Relaxed structures from a DFT study of the aqueous equilibrium [WO2(C3H3O4)(OH)(H2O)] ⇌ [WO2(C3H2O4)(OH)(H2O)]⁻ + H⁺; ligand, in any protonation state: malonate

They can include metastable forms and fragments. Learned potentials proposed many of the starting structures.

A dissolved species (3 C, 6 H, 8 O and 1 W atoms, singlet), relaxed in B3LYP-D4 in a continuum of water:
18
pbc="F F F"
W 1.825 -0.129 0.395
O 0.204 0.006 -1.212
C -1.01 -0.216 -1.168
O -1.762 -0.103 -2.233
C -1.752 -0.6 0.074
C -0.967 -1.414 1.091
O 0.302 -1.142 1.242
O -1.531 -2.257 1.772
H -2.023 0.35 0.572
H -2.686 -1.113 -0.181
O 2.509 -1.487 -0.433
O 0.51 1.644 1.174
O 2.775 0.037 1.833
O 2.529 1.326 -0.624
H -1.232 0.19 -3.003
H -0.192 1.421 1.809
H 0.08 2.173 0.482
H 2.419 1.313 -1.589

A dissolved species (3 C, 8 H, 9 O and 1 W atoms, singlet), relaxed in B3LYP-D4 in a continuum of water:
21
pbc="F F F"
W 1.449 -0.891 -1.498
O -4.266 0.502 1.933
C -3.057 0.551 1.784
O -2.304 1.284 2.588
C -2.37 -0.241 0.682
C -0.889 -0.019 0.457
O -0.411 -0.588 -0.586
O -0.21 0.664 1.251
H -2.515 -1.311 0.91
H -2.91 -0.065 -0.26
O 2.119 0.803 -0.007
O 0.875 0.611 -2.521
O 0.976 -2.147 -2.561
O 1.761 -1.91 0.08
O 3.263 -0.787 -2.021
H -1.348 1.208 2.29
H 2.285 1.666 -0.42
H 1.356 0.933 0.616
H 0.617 1.457 -2.121
H 1.706 -1.545 0.978
H 3.872 -0.175 -1.574

A dissolved species (3 C, 4 H, 7 O and 1 W atoms, singlet), relaxed in B3LYP-D4 in a continuum of water:
15
pbc="F F F"
W 1.483 -1.274 -0.336
O 0.26 0.03 1.039
C -0.719 0.761 0.844
O -1.271 1.431 1.816
C -1.344 0.974 -0.498
C -1.248 -0.207 -1.446
O -0.139 -0.92 -1.411
O -2.136 -0.454 -2.239
H -2.386 1.295 -0.392
H -0.786 1.808 -0.967
O 2.461 -1.747 -1.679
O 1.165 -2.721 0.544
O 2.831 -0.305 0.59
H 2.626 0.047 1.473
H -0.797 1.282 2.661

A dissolved species (3 C, 6 H, 8 O and 1 W atoms, singlet), relaxed in B3LYP-D4 in a continuum of water:
18
pbc="F F F"
W 1.373 -0.833 -0.746
O -0.631 0.302 -0.846
C -1.062 1.161 -0.071
O -2.224 1.733 -0.262
C -0.313 1.657 1.127
C 0.471 0.595 1.885
O 1.069 -0.336 1.185
O 0.563 0.644 3.101
H 0.432 2.379 0.739
H -0.979 2.196 1.809
O 2.641 -1.981 -0.48
O -0.194 -2.382 -0.015
O 2.189 0.628 -1.192
O 0.733 -1.467 -2.431
H -0.611 -2.211 0.846
H -2.647 1.398 -1.079
H 0.109 -0.919 -2.936
H -0.92 -2.564 -0.635

A dissolved species (3 C, 8 H, 9 O and 1 W atoms, singlet), relaxed in B3LYP-D4 in a continuum of water:
21
pbc="F F F"
W 0.244 1.97 -0.249
O -0.139 -3.935 0.919
C 0.111 -2.802 0.546
O -0.75 -2.144 -0.22
C 1.429 -2.129 0.888
C 1.502 -0.612 0.95
O 0.671 0.003 0.128
O 2.301 -0.044 1.673
H 1.81 -2.551 1.825
H 2.137 -2.433 0.093
O -0.899 0.878 -1.952
O 0.863 2.643 1.214
O 1.506 2.222 -1.405
O -1.621 1.159 0.854
O -1.028 3.336 -0.678
H -0.41 -1.224 -0.372
H -1.729 0.429 -1.718
H -0.376 0.23 -2.453
H -2.483 1.472 0.532
H -1.707 0.2 0.985
H -1.432 3.332 -1.561

A dissolved species (3 C, 6 H, 8 O and 1 W atoms, singlet), relaxed in B3LYP-D4 in a continuum of water:
18
pbc="F F F"
W 0.41 -0.249 2.294
O 0.475 -0.226 -2.052
C -0.655 0.193 -2.247
O -1.185 0.321 -3.452
C -1.613 0.624 -1.153
C -0.954 0.434 0.177
O -0.157 1.277 0.666
O -1.084 -0.666 0.824
H -1.866 1.683 -1.308
H -2.531 0.024 -1.227
O 1.674 -0.803 0.409
O -0.663 0.436 3.457
O 0.638 -1.887 2.795
O 1.987 0.713 2.724
H -0.545 0.035 -4.135
H 1.341 -0.593 -0.497
H 1.899 -1.748 0.397
H 2.829 0.433 2.327

A dissolved species (3 C, 6 H, 8 O and 1 W atoms, singlet), relaxed in B3LYP-D4 in a continuum of water:
18
pbc="F F F"
W 0.783 -0.559 -1.1
O 0.374 -0.579 0.938
C -0.68 -0.417 1.686
O -0.645 -0.545 2.906
C -1.971 -0.02 0.986
C -2.208 -0.6 -0.39
O -1.173 -0.629 -1.22
O -3.305 -0.981 -0.758
H -1.922 1.077 0.854
H -2.829 -0.242 1.629
O 0.629 1.655 -0.515
O 1.183 -2.225 -1.287
O 1.024 0.126 -2.676
O 2.779 -0.191 -0.437
H 1.038 2.322 -1.091
H 0.749 1.953 0.402
H 3.007 0.697 -0.103
H 3.167 -0.842 0.177

A dissolved species (3 C, 8 H, 9 O and 1 W atoms, singlet), relaxed in B3LYP-D4 in a continuum of water:
21
pbc="F F F"
W 1.171 -0.063 1.405
O 0.637 -1.297 -0.024
C -0.215 -1.652 -0.964
O -1.053 -2.517 -0.783
C -0.06 -0.934 -2.299
C -1.081 0.189 -2.455
O -2.047 0.091 -3.193
O -0.878 1.291 -1.757
H -0.234 -1.66 -3.101
H 0.952 -0.515 -2.378
O 2.826 -0.483 1.489
O 1.255 1.44 2.557
O 1.102 1.238 -0.096
O 0.515 -1.259 2.736
O -1.151 0.396 1.347
H 0.492 2.034 2.661
H -0.062 1.258 -1.153
H 1.291 2.157 0.156
H -0.425 -1.387 2.941
H -1.595 0.591 2.188
H -1.439 1.083 0.723

A dissolved species (3 C, 4 H, 7 O and 1 W atoms, singlet), relaxed in B3LYP-D4 in a continuum of water:
15
pbc="F F F"
W -0.822 1.175 -0.656
O -0.861 0.148 1.039
C -0.103 -0.718 1.695
O -0.395 -1.074 2.821
C 1.102 -1.258 0.958
C 1.826 -0.263 0.079
O 1.07 0.592 -0.593
O 3.036 -0.256 -0.044
H 0.726 -2.052 0.286
H 1.802 -1.714 1.666
O -2.662 0.823 -0.738
O -0.773 2.795 -0.151
O -0.57 1.319 -2.508
H -0.342 0.56 -3.075
H -3.035 -0.076 -0.779

A dissolved species with 12 outer waters (3 C, 30 H, 20 O and 1 W atoms, singlet), relaxed in B3LYP-D4 in a continuum of water:
54
pbc="F F F"
W 1.363 1.154 -0.313
O -0.777 1.063 0.331
C -1.327 1.253 1.426
O -2.591 1.023 1.588
C -0.58 1.771 2.619
C 0.812 1.182 2.783
O 1.537 0.985 1.734
O 1.242 0.927 3.914
H -0.443 2.856 2.45
H -1.161 1.64 3.537
O 3.029 0.802 -0.64
O 0.975 -1.01 0.002
O 1.292 2.897 -0.238
O 0.579 0.829 -2.006
H 1.446 -1.515 0.722
H -2.986 0.622 0.723
H -0.38 1.069 -2.202
H 0.068 -1.384 -0.121
O 2.423 -2.386 1.744
H 1.996 -3.147 2.166
H 2.802 -1.836 2.483
O 2 -3.529 -2.686
H 2.6 -3.298 -1.933
H 1.631 -4.394 -2.455
O -3.35 -0.071 -0.61
H -4.257 -0.396 -0.72
H -2.748 -0.861 -0.679
O -0.253 1.188 6.266
H -0.863 0.436 6.279
H 0.24 1.092 5.421
O -1.098 4.432 -0.052
H -1.494 4.303 -0.942
H -0.275 3.902 -0.078
O -1.942 1.279 -2.644
H -2.02 0.685 -3.432
H -2.508 0.869 -1.952
O 3.42 -0.788 3.679
H 3.573 -1.223 4.531
H 2.696 -0.14 3.843
O -1.865 -0.527 -4.707
H -1.21 -1.096 -4.239
H -2.656 -1.078 -4.806
O -1.452 -1.974 -0.787
H -1.034 -1.978 -1.69
H -1.663 -2.899 -0.587
O 3.735 -2.847 -0.666
H 3.338 -2.73 0.228
H 4.434 -3.507 -0.549
O -0.001 -1.701 -3.053
H 0.371 -0.857 -2.715
H 0.727 -2.366 -2.96
O -2.157 4.004 -2.616
H -3.09 4.254 -2.7
H -2.147 3.019 -2.691

A dissolved species with 12 outer waters (3 C, 30 H, 20 O and 1 W atoms, singlet), relaxed in B3LYP-D4 in a continuum of water:
54
pbc="F F F"
W 1.711 -0.364 -0.112
O 0.149 1.19 0.33
C 0.055 2.028 1.243
O -0.969 2.809 1.336
C 1.128 2.212 2.278
C 1.807 0.933 2.737
O 2.035 0.008 1.853
O 2.164 0.803 3.906
H 1.914 2.824 1.797
H 0.748 2.771 3.14
O 2.731 -1.789 -0.186
O 0.064 -1.494 0.904
O 2.756 0.927 -0.662
O 0.633 -0.634 -1.604
H 0.246 -1.949 1.778
H -1.671 2.615 0.575
H -0.259 -0.179 -1.793
H -0.399 -2.15 0.318
O -1.641 0.443 -2.144
H -1.408 1.06 -2.888
H -2.107 -0.351 -2.504
O 4.345 -2.586 1.957
H 3.791 -2.345 1.182
H 4.477 -3.543 1.881
O 2.865 -1.94 4.222
H 2.723 -0.971 4.163
H 3.432 -2.157 3.443
O -2.655 2.355 -0.484
H -3.547 2.124 -0.118
H -2.356 1.58 -1.026
O -2.463 4.223 -2.536
H -2.587 3.649 -1.744
H -2.01 5.013 -2.206
O -1.034 -3.271 -0.815
H -1.479 -4.022 -0.392
H -0.154 -3.619 -1.119
O -0.76 2.39 -3.788
H -1.326 3.108 -3.422
H 0.107 2.507 -3.335
O 1.635 2.814 -2.42
H 2.366 3.088 -2.994
H 2.028 2.15 -1.811
O -5.097 1.799 0.575
H -5.76 1.554 -0.09
H -5.069 1.042 1.182
O -2.565 -2.033 -2.792
H -2.052 -2.518 -2.102
H -3.493 -2.258 -2.622
O 1.498 -3.951 -1.524
H 1.821 -4.792 -1.167
H 1.995 -3.259 -1.035
O 0.493 -2.773 3.185
H 1.342 -2.483 3.616
H -0.2 -2.588 3.836

A dissolved species with 12 outer waters (3 C, 32 H, 21 O and 1 W atoms, singlet), relaxed in B3LYP-D4 in a continuum of water:
57
pbc="F F F"
W 1.289 -0.822 -2.253
O -4.852 1.663 -0.537
C -3.631 1.677 -0.507
O -2.984 2.538 0.258
C -2.815 0.722 -1.357
C -1.321 0.643 -1.118
O -0.709 -0.239 -1.802
O -0.763 1.409 -0.295
H -3.245 -0.286 -1.257
H -2.973 1.006 -2.412
O 1.63 0.187 -0.132
O 1.457 0.971 -2.822
O 0.837 -1.565 -3.738
O 0.822 -2.266 -1.058
O 3.095 -1.182 -2.198
H -2.001 2.332 0.203
H 2.374 0.838 -0.082
H 0.815 0.718 0.034
H 1.428 1.813 -2.285
H 1.338 -2.339 -0.213
H 3.841 -0.758 -1.609
O 0.141 -3.202 2.742
H -0.251 -2.57 3.39
H -0.46 -3.133 1.966
O 3.511 2.175 -0.091
H 2.818 2.725 -0.531
H 3.649 2.569 0.783
O -2.303 -0.386 2.013
H -3.267 -0.444 1.784
H -2.013 0.497 1.738
O -1.184 -1.339 4.336
H -0.629 -0.641 4.717
H -1.628 -0.919 3.56
O -1.483 -2.55 0.508
H -1.672 -1.694 0.961
H -0.763 -2.369 -0.136
O 1.302 3.177 -1.338
H 1.068 4.019 -1.803
H 0.507 2.893 -0.853
O -4.889 -0.829 1.26
H -4.671 -1.542 0.61
H -5.196 -0.084 0.717
O 2.173 -2.114 1.304
H 1.946 -1.176 1.134
H 1.494 -2.464 1.939
O 4.92 -0.151 -0.79
H 4.55 0.717 -0.522
H 4.954 -0.701 0.036
O 4.89 -1.843 1.343
H 5.178 -1.482 2.194
H 3.921 -2.007 1.444
O -4.019 -2.763 -0.499
H -4.355 -3.659 -0.344
H -3.075 -2.782 -0.201
O 0.749 5.491 -2.667
H 0.319 6.164 -2.117
H 0.136 5.354 -3.407

A dissolved species with 12 outer waters (3 C, 32 H, 21 O and 1 W atoms, singlet), relaxed in B3LYP-D4 in a continuum of water:
57
pbc="F F F"
W 0.452 -1.415 -0.817
O -5.231 0 2.604
C -4.025 -0.199 2.543
O -3.228 0.175 3.525
C -3.402 -0.909 1.357
C -1.905 -0.764 1.173
O -1.465 -1.103 0.022
O -1.186 -0.349 2.108
H -3.607 -1.988 1.484
H -3.926 -0.605 0.44
O 0.939 0.367 0.611
O -0.099 0.038 -1.937
O -0.046 -2.716 -1.82
O 0.772 -2.357 0.794
O 2.258 -1.297 -1.296
H -2.276 0.015 3.231
H 0.651 1.232 0.23
H 0.352 0.234 1.392
H -0.186 0.976 -1.616
H 1.184 -2.003 1.647
H 2.895 -0.603 -0.922
O -0.401 -0.356 -4.633
H -0.987 0.34 -4.967
H -0.331 -0.189 -3.663
O -2.824 2.557 0.022
H -3.247 1.695 -0.109
H -2.953 2.769 0.983
O 3.642 -1.541 -3.738
H 3.107 -1.085 -4.433
H 3.066 -1.554 -2.946
O -1.269 -4.058 1.727
H -0.561 -3.464 1.394
H -1.228 -3.965 2.69
O 5.555 0.061 -2.634
H 5.692 0.849 -3.182
H 4.896 -0.493 -3.131
O 4.367 -0.802 1.999
H 4.888 -0.221 2.573
H 4.299 -0.324 1.14
O -3.116 3.227 2.643
H -4.051 3.079 2.928
H -2.614 2.558 3.135
O 1.948 -1.553 2.975
H 1.502 -0.78 3.353
H 2.829 -1.22 2.658
O -5.695 2.646 3.465
H -5.677 1.692 3.234
H -6.391 3.026 2.907
O -0.26 2.4 -0.718
H -1.209 2.518 -0.43
H 0.036 3.246 -1.087
O 4.022 0.424 -0.46
H 3.679 1.33 -0.429
H 4.657 0.389 -1.229
O 2.125 -0.296 -5.68
H 1.201 -0.267 -5.322
H 2.38 0.633 -5.787

A dissolved species (3 C, 5 H, 8 O and 1 W atoms, charge -1, singlet), relaxed in B3LYP-D4 in a continuum of water:
17
pbc="F F F"
W 0.695 0.397 -1.32
O -1.232 0.596 -0.699
C -1.836 0.757 0.451
O -3.06 0.828 0.521
C -0.967 0.89 1.685
C 0.197 -0.085 1.777
O 0.867 -0.316 0.693
O 0.492 -0.597 2.86
H -1.587 0.83 2.585
H -0.52 1.9 1.641
O 1.159 2.036 -0.997
O 0.269 0.373 -3.009
O -0.127 -1.844 -1.368
O 2.407 -0.467 -1.49
H 0.07 -2.338 -0.554
H 0.238 -2.381 -2.091
H 2.935 -0.579 -0.683

A dissolved species (3 C, 7 H, 9 O and 1 W atoms, charge -1, singlet), relaxed in B3LYP-D4 in a continuum of water:
20
pbc="F F F"
W 0.709 1.864 -1.078
O -2.428 -1.124 -0.77
C -2.281 -1.972 0.235
O -3.168 -2.761 0.52
C -0.963 -1.958 0.991
C -0.031 -0.766 0.833
O -0.224 -0.012 -0.192
O 0.875 -0.597 1.667
H -1.167 -2.128 2.057
H -0.4 -2.844 0.646
O 1.723 3.209 -1.507
O 1.729 0.477 -1.993
O 2.311 1.336 0.587
O -0.086 2.619 0.529
O -0.657 1.98 -2.156
H -1.61 -0.537 -0.802
H 1.441 -0.438 -1.859
H 1.893 0.604 1.124
H 3.106 0.943 0.191
H -0.775 2.107 0.979

A dissolved species (3 C, 3 H, 7 O and 1 W atoms, charge -1, singlet), relaxed in B3LYP-D4 in a continuum of water:
14
pbc="F F F"
W -0.949 0.077 -1.453
O 0.564 -1.144 -0.855
C 1.225 -1.374 0.251
O 2.054 -2.273 0.326
C 0.897 -0.496 1.441
C 0.629 0.958 1.111
O -0.112 1.207 0.059
O 1.058 1.862 1.819
H 1.684 -0.578 2.199
H -0.039 -0.898 1.874
O -1.989 1.68 -1.66
O -0.483 -0.05 -3.119
O -2.193 -1.084 -1.126
H -2.346 2.112 -0.866

A dissolved species (3 C, 5 H, 8 O and 1 W atoms, charge -1, singlet), relaxed in B3LYP-D4 in a continuum of water:
17
pbc="F F F"
W 2.441 -0.631 -1.254
O -2.311 2.062 1.255
C -2.756 0.827 1.095
O -3.92 0.543 1.333
C -1.767 -0.228 0.627
C -0.378 0.22 0.203
O 0.36 -0.669 -0.318
O -0.015 1.412 0.394
H -1.644 -0.947 1.456
H -2.23 -0.8 -0.191
O 4.142 -0.763 -1.587
O 2.51 1.025 -0.317
O 2.243 -2.426 -0.579
O 1.687 -0.429 -2.808
H -1.338 2.08 0.98
H 1.627 1.371 -0.016
H 1.348 -2.647 -0.272

A dissolved species (3 C, 5 H, 8 O and 1 W atoms, charge -1, singlet), relaxed in B3LYP-D4 in a continuum of water:
17
pbc="F F F"
W -0.664 -1.75 -1.492
O 2.135 1.807 0.592
C 1.147 2.153 1.403
O 1.231 3.154 2.094
C -0.075 1.251 1.472
C -0.242 0.206 0.4
O -1.359 -0.356 0.227
O 0.735 -0.148 -0.331
H -0.018 0.715 2.437
H -0.977 1.876 1.527
O -2.083 -2.712 -1.766
O -1.145 -0.115 -2.44
O 0.531 -2.229 -2.662
O -0.053 -2.767 0.053
H 1.874 0.988 0.081
H -1.829 0.454 -2.056
H 0.792 -2.527 0.462

A dissolved species (3 C, 7 H, 9 O and 1 W atoms, charge -1, singlet), relaxed in B3LYP-D4 in a continuum of water:
20
pbc="F F F"
W 2.247 1.037 -0.232
O 0.151 0.09 -0.564
C -0.658 -0.458 0.238
O -0.425 -0.642 1.466
C -1.986 -0.912 -0.351
C -2.994 -1.587 0.564
O -2.665 -1.741 1.835
O -4.073 -1.974 0.142
H -2.479 -0.038 -0.807
H -1.778 -1.599 -1.187
O 1.177 2.497 0.558
O 3.855 1.644 -0.119
O 2.717 -0.634 -1.105
O 1.745 1.823 -1.932
O 2.075 0.245 1.49
H 0.818 1.789 -2.216
H 1.994 -1.221 -1.375
H 0.841 3.15 -0.074
H 1.174 -0.117 1.708
H -1.737 -1.352 1.962

A dissolved species (3 C, 5 H, 8 O and 1 W atoms, charge -1, singlet), relaxed in B3LYP-D4 in a continuum of water:
17
pbc="F F F"
W 0.252 -2.005 -1.818
O -1.637 2.094 1.914
C -0.328 2.203 2.062
O 0.151 2.99 2.864
C 0.556 1.324 1.194
C -0.12 0.319 0.278
O -1.362 0.282 0.166
O 0.676 -0.456 -0.358
H 1.176 1.991 0.57
H 1.264 0.794 1.851
O -0.763 -2.977 -2.842
O 0.008 -0.408 -2.893
O 1.884 -2.532 -2.086
O -0.345 -2.88 -0.193
H -1.811 1.385 1.21
H 0.414 0.413 -2.572
H -0.015 -2.537 0.652

A dissolved species (3 C, 3 H, 7 O and 1 W atoms, charge -1, singlet), relaxed in B3LYP-D4 in a continuum of water:
14
pbc="F F F"
W 0.623 -0.07 -1.627
O -1.23 0.247 -0.865
C -1.777 0.436 0.309
O -2.985 0.6 0.433
C -0.842 0.474 1.5
C 0.273 -0.552 1.462
O 0.879 -0.727 0.315
O 0.609 -1.168 2.467
H -1.412 0.384 2.431
H -0.358 1.469 1.485
O 0.626 1.455 -2.453
O 0.141 -1.301 -2.747
O 2.537 -0.256 -1.611
H 2.918 -0.989 -1.099

A dissolved species (3 C, 5 H, 8 O and 1 W atoms, charge -1, singlet), relaxed in B3LYP-D4 in a continuum of water:
17
pbc="F F F"
W -2.103 1.466 -0.258
O 0.909 0.022 1.078
C 0.48 -0.441 -0.005
O -0.596 -0.061 -0.571
C 1.251 -1.521 -0.744
C 2.467 -2.131 -0.066
O 3.072 -3.063 -0.572
O 2.859 -1.611 1.085
H 0.561 -2.335 -1.014
H 1.591 -1.093 -1.702
O -1.443 2.235 -1.679
O -3.267 0.227 -0.651
O -1.224 1.585 1.462
O -3.359 2.789 0.324
H 2.218 -0.872 1.33
H -0.368 1.102 1.548
H -3.047 3.702 0.437

A dissolved species (3 C, 5 H, 8 O and 1 W atoms, charge -1, singlet), relaxed in B3LYP-D4 in a continuum of water:
17
pbc="F F F"
W -1.213 0.446 0.758
O 0.816 -0.219 0.844
C 1.506 -1.097 0.189
O 2.685 -1.345 0.453
C 0.793 -1.861 -0.916
C -0.139 -1.032 -1.777
O -0.938 -0.195 -1.17
O -0.164 -1.166 -2.998
H 0.161 -2.614 -0.41
H 1.518 -2.387 -1.545
O 0.081 2.211 -0.13
O -1.919 -1.003 1.391
O -0.793 1.284 2.439
O -2.561 1.419 0.231
H -0.264 3.104 0.031
H 1.006 2.224 0.167
H -0.575 2.23 2.442

A dissolved species (3 C, 5 H, 8 O and 1 W atoms, charge -1, singlet), relaxed in B3LYP-D4 in a continuum of water:
17
pbc="F F F"
W 0.82 1.156 -0.439
O -0.416 -0.138 -1.445
C -1.53 -0.763 -1.17
O -2.072 -1.493 -1.996
C -2.149 -0.527 0.193
C -1.17 -0.542 1.357
O -0.046 0.079 1.19
O -1.469 -1.1 2.416
H -2.582 0.491 0.167
H -2.961 -1.241 0.365
O 2.049 -0.85 -0.265
O -0.262 2.507 -0.393
O 2.057 1.776 0.9
O 1.762 1.373 -1.891
H 2.088 -1.248 0.62
H 2.917 1.332 0.977
H 2.965 -0.811 -0.585

A dissolved species with 12 outer waters (3 C, 29 H, 20 O and 1 W atoms, charge -1, singlet), relaxed in B3LYP-D4 in a continuum of water:
53
pbc="F F F"
W 0.89 1.164 -1.71
O -1.183 1.065 -1.581
C -2.048 1.188 -0.632
O -3.254 0.98 -0.835
C -1.574 1.626 0.738
C -0.307 0.949 1.224
O 0.617 0.713 0.375
O -0.18 0.667 2.431
H -2.378 1.513 1.472
H -1.333 2.702 0.656
O 0.926 2.88 -1.363
O 0.835 1.1 -3.457
O 0.533 -1.067 -1.73
O 2.667 0.656 -1.389
H 0.632 -1.59 -0.882
H -0.279 -1.399 -2.201
H 3.084 0.551 -0.468
O 1.962 -1.096 2.482
H 1.252 -0.412 2.528
H 1.84 -1.625 3.304
O 1.316 4.018 1.116
H 1.132 3.607 0.238
H 0.552 3.787 1.664
O 0.895 -2.559 0.435
H 0.061 -2.91 0.78
H 1.291 -2.049 1.19
O 3.626 2.87 2.038
H 3.571 2.841 3.005
H 2.774 3.281 1.744
O -5.226 1.151 1.121
H -5.148 0.343 1.649
H -4.503 1.083 0.458
O 3.792 0.369 0.943
H 3.747 1.262 1.369
H 3.232 -0.206 1.511
O -3.76 -0.434 -3.132
H -4.589 -0.914 -2.988
H -3.633 0.114 -2.319
O -1.53 -1.958 -3.198
H -1.76 -2.895 -3.113
H -2.387 -1.455 -3.161
O 0.137 -0.953 -5.224
H -0.516 -1.389 -4.635
H 0.391 -0.156 -4.71
O 2.242 -2.236 -3.756
H 1.624 -1.892 -4.434
H 1.844 -1.892 -2.933
O -1.299 -1.204 4.165
H -1.02 -0.532 3.506
H -1.927 -1.772 3.692
O 1.117 -2.425 4.767
H 1.04 -3.385 4.656
H 0.21 -2.073 4.593

A dissolved species with 12 outer waters (3 C, 29 H, 20 O and 1 W atoms, charge -1, singlet), relaxed in B3LYP-D4 in a continuum of water:
53
pbc="F F F"
W -0.85 0.586 -0.968
O -2.86 0.612 -0.669
C -3.679 0.552 0.349
O -4.893 0.478 0.186
C -3.086 0.634 1.742
C -1.801 -0.136 1.971
O -0.952 -0.198 1.015
O -1.577 -0.656 3.081
H -3.839 0.354 2.486
H -2.829 1.697 1.905
O -0.589 2.219 -0.395
O -0.954 0.75 -2.71
O -1.406 -1.61 -1.313
O 0.915 -0.107 -0.864
H -1.094 -2.252 -0.618
H -1.04 -1.91 -2.179
H 1.383 -0.189 0.025
O -0.337 -1.794 -3.829
H -0.514 -0.834 -3.761
H -0.914 -2.107 -4.541
O 0.746 -2.184 2.651
H -0.024 -1.63 2.914
H 1.365 -1.545 2.237
O 2.267 -0.155 1.39
H 1.923 0.725 1.687
H 3.126 0.057 0.948
O 3.314 3.279 0.094
H 3.842 4.084 0.206
H 2.69 3.463 -0.66
O 1.416 3.669 -1.79
H 1.493 3.09 -2.586
H 0.669 3.273 -1.295
O 3.017 0.005 -2.555
H 3.202 -0.844 -2.984
H 2.216 -0.148 -1.994
O 4.392 0.721 -0.159
H 4.108 1.661 -0.089
H 4.046 0.433 -1.031
O -3.703 -2.217 3.907
H -2.938 -1.613 3.769
H -3.378 -2.899 4.514
O -0.71 -3.311 0.639
H -0.113 -2.949 1.348
H -0.365 -4.188 0.416
O -3.493 -3.03 1.185
H -3.59 -2.803 2.134
H -2.53 -3.144 1.051
O 1.289 2.383 1.806
H 0.561 2.353 1.153
H 2.029 2.801 1.31
O 1.421 1.867 -3.916
H 0.558 1.499 -3.641
H 2.069 1.212 -3.572

A dissolved species with 12 outer waters (3 C, 31 H, 21 O and 1 W atoms, charge -1, singlet), relaxed in B3LYP-D4 in a continuum of water:
56
pbc="F F F"
W -0.62 1.807 0.165
O -1.518 -2.499 -1.689
C -1.982 -2.708 -0.482
O -3.19 -2.873 -0.306
C -1 -2.741 0.666
C -0.505 -1.356 1.06
O -1.036 -0.366 0.481
O 0.408 -1.281 1.922
H -1.474 -3.2 1.544
H -0.122 -3.348 0.399
O 0.128 3.385 0.055
O 0.665 0.967 -1.069
O 1.093 1.274 1.701
O -1.573 1.948 1.835
O -2.014 1.921 -0.868
H -0.526 -2.259 -1.72
H 0.63 -0.004 -1.251
H 0.957 0.314 1.927
H 1.968 1.315 1.253
H -1.122 1.887 2.72
O 0.915 -1.674 -1.773
H 1.378 -1.483 -2.63
H 1.594 -1.928 -1.102
O 2.63 -2.17 0.325
H 3.309 -1.479 0.325
H 2.001 -1.896 1.023
O 3.171 1.402 -0.142
H 2.356 1.155 -0.648
H 3.836 0.729 -0.348
O 2.693 4.07 -0.806
H 1.76 3.96 -0.516
H 3.087 3.201 -0.576
O -4.912 -2.732 -2.514
H -4.279 -2.773 -1.764
H -4.366 -2.486 -3.276
O 1.081 1.661 -3.702
H 0.877 1.514 -2.749
H 1.684 2.441 -3.707
O 2.018 -0.862 -4.113
H 2.987 -0.87 -4.132
H 1.765 0.096 -4.033
O -0.311 1.775 4.226
H 0.554 1.818 3.785
H -0.426 0.814 4.427
O 2.679 3.926 -3.542
H 3.6 3.795 -3.813
H 2.714 4.017 -2.555
O -0.657 -0.946 4.508
H -0.231 -1.183 3.658
H -0.13 -1.393 5.187
O -4.122 0.843 2.088
H -4.034 -0.134 2.117
H -3.208 1.187 1.983
O -4.048 -1.972 2.23
H -3.778 -2.355 1.368
H -3.354 -2.249 2.848

A dissolved species with 12 outer waters (3 C, 31 H, 21 O and 1 W atoms, charge -1, singlet), relaxed in B3LYP-D4 in a continuum of water:
56
pbc="F F F"
W 0.729 0.544 -0.311
O -3.09 -2.267 -0.493
C -2.532 -3.171 0.294
O -2.587 -4.354 -0.02
C -1.809 -2.7 1.537
C -0.453 -2.073 1.202
O -0.495 -1.134 0.339
O 0.577 -2.481 1.768
H -2.407 -1.92 2.034
H -1.673 -3.548 2.215
O 2.062 1.608 -0.728
O 0.915 -0.653 -1.844
O 2.317 -0.794 0.617
O 0.544 1.018 1.533
O -0.721 1.38 -0.891
H -3.034 -1.302 -0.175
H 0.145 -1.208 -2.112
H 1.881 -1.559 1.072
H 3.072 -1.119 0.048
H -0.343 0.93 1.981
O -1.899 0.767 -3.387
H -1.496 1.093 -2.557
H -1.754 -0.199 -3.333
O -1.908 0.998 2.634
H -1.947 1.988 2.612
H -2.431 0.713 1.855
O -3.05 0.255 0.141
H -3.834 0.719 -0.192
H -2.276 0.675 -0.303
O -1.775 3.728 2.432
H -1.799 3.826 1.452
H -0.83 3.886 2.667
O 4.823 1.397 -0.638
H 5.181 1.848 -1.418
H 3.85 1.537 -0.688
O -1.328 -1.95 -2.799
H -1.997 -2.185 -2.129
H -1.269 -2.713 -3.393
O 0.908 4.086 3.039
H 1.43 4.053 2.199
H 1.094 4.96 3.413
O 2.328 4.015 0.676
H 2.239 3.169 0.185
H 3.28 4.107 0.834
O 4.448 -1.346 -0.898
H 4.056 -1.421 -1.801
H 4.736 -0.405 -0.843
O 3.086 -1.321 -3.298
H 2.256 -1.082 -2.81
H 2.903 -2.184 -3.699
O -1.698 3.884 -0.343
H -2.567 3.933 -0.768
H -1.351 2.992 -0.58
O -1.154 -6.296 1.409
H -1.674 -5.618 0.925
H -1.681 -7.105 1.338
